Relaxed structures: P6/mmm YbSi2(10-11) on Pnma Bi2S3(100)

2 cells of YbSi2(10-11) on 1 of Bi2S3(100), with [1-210] along [010]; the film is strained by +2.1% and −0.2% in the plane and −0.1% along its normal. The learned potential PET-MAD placed the film on the substrate, for up to three pairs of terminations. DFT then relaxed up to 6 Å on each side of the interface, with the rest of the substrate held and the rest of the film rigid, and the same atoms of each slab alone.

The interface (16 Bi, 24 S, 20 Si and 10 Yb atoms), relaxed in r2SCAN+rVV10:
70
Lattice="3.9862 0 0 0 11.1017 0 0 0 50.4" pbc="T T F"
S 0.989 2.112 7.282
Bi 2.981 0.486 8.041
S 2.98 5.05 8.24
S 0.99 9.658 9.261
Bi 0.987 3.841 9.454
Bi 2.984 7.551 10.029
S 2.982 1.465 10.385
S 0.989 6.193 11.21
Bi 0.99 10.809 11.615
S 2.984 9.006 12.26
S 0.997 3.408 13.074
Bi 2.99 5.189 13.687
S 2.99 0.631 14.124
S 0.997 6.979 14.956
Bi 0.997 1.936 15.347
Bi 2.99 9.166 15.678
S 2.99 4.123 16.069
S 0.997 10.471 16.901
Bi 0.997 5.913 17.338
S 2.99 7.694 17.951
S 0.997 2.143 18.764
Bi 2.99 0.362 19.377
S 2.99 4.92 19.814
S 0.997 9.674 20.645
Bi 0.997 3.615 21.037
Bi 2.99 7.487 21.368
S 2.99 1.428 21.759
S 0.997 6.182 22.591
Bi 0.997 10.739 23.027
S 2.99 8.958 23.641
S 1.224 3.496 24.57
Bi 3.312 5.423 25.155
S 3.208 0.634 25.598
S 1.212 7.131 26.186
Bi 1.204 2.038 26.719
Bi 3.227 9.324 27.195
S 3.23 4.153 27.601
S 1.223 10.446 28.571
Bi 1.23 5.881 28.714
S 3.223 7.708 29.422
Si 3.221 0.033 31.108
Yb 1.231 8.755 31.2
Si 1.227 5.077 31.441
Yb 3.221 2.907 31.973
Si 1.228 0.587 32.239
Si 3.22 5.907 32.415
Si 3.221 7.935 33.569
Si 1.228 2.021 34.052
Yb 3.221 10.791 34.438
Yb 1.227 5.184 34.496
Si 3.221 2.812 34.891
Si 1.228 8.282 34.859
Si 3.22 4.38 36.573
Si 1.227 9.931 36.573
Yb 1.228 1.98 37.018
Yb 3.221 7.53 37.018
Si 1.229 5.143 37.463
Si 3.222 10.694 37.463
Si 3.224 1.09 39.267
Si 1.231 6.641 39.267
Yb 3.223 4.243 39.691
Yb 1.23 9.794 39.691
Si 1.23 1.897 40.148
Si 3.223 7.448 40.148
Si 1.231 3.346 41.979
Si 3.224 8.897 41.979
Yb 3.223 0.893 42.336
Yb 1.23 6.444 42.336
Si 3.223 4.089 42.957
Si 1.23 9.64 42.957

The strained slab of P6/mmm YbSi2(10-11) alone (20 Si and 10 Yb atoms), relaxed in r2SCAN+rVV10:
30
Lattice="3.9862 0 0 0 11.1017 0 0 0 25.6" pbc="T T F"
Si 1.232 5.031 7.091
Si 3.225 10.583 7.09
Yb 3.225 2.861 7.622
Yb 1.232 8.412 7.621
Si 1.232 0.606 7.678
Si 3.225 6.158 7.677
Si 1.232 1.779 9.777
Si 3.225 7.329 9.777
Yb 1.232 5.069 10.171
Yb 3.225 10.62 10.171
Si 3.225 2.714 10.544
Si 1.232 8.265 10.543
Si 3.224 4.227 12.315
Si 1.231 9.778 12.315
Yb 1.232 1.826 12.76
Yb 3.225 7.377 12.76
Si 1.233 4.99 13.205
Si 3.226 10.541 13.205
Si 3.228 0.937 15.009
Si 1.234 6.488 15.009
Yb 3.227 4.09 15.433
Yb 1.234 9.64 15.433
Si 1.234 1.744 15.89
Si 3.227 7.295 15.89
Si 1.235 3.193 17.721
Si 3.228 8.744 17.721
Yb 3.227 0.74 18.078
Yb 1.234 6.291 18.078
Si 3.227 3.936 18.699
Si 1.234 9.487 18.699
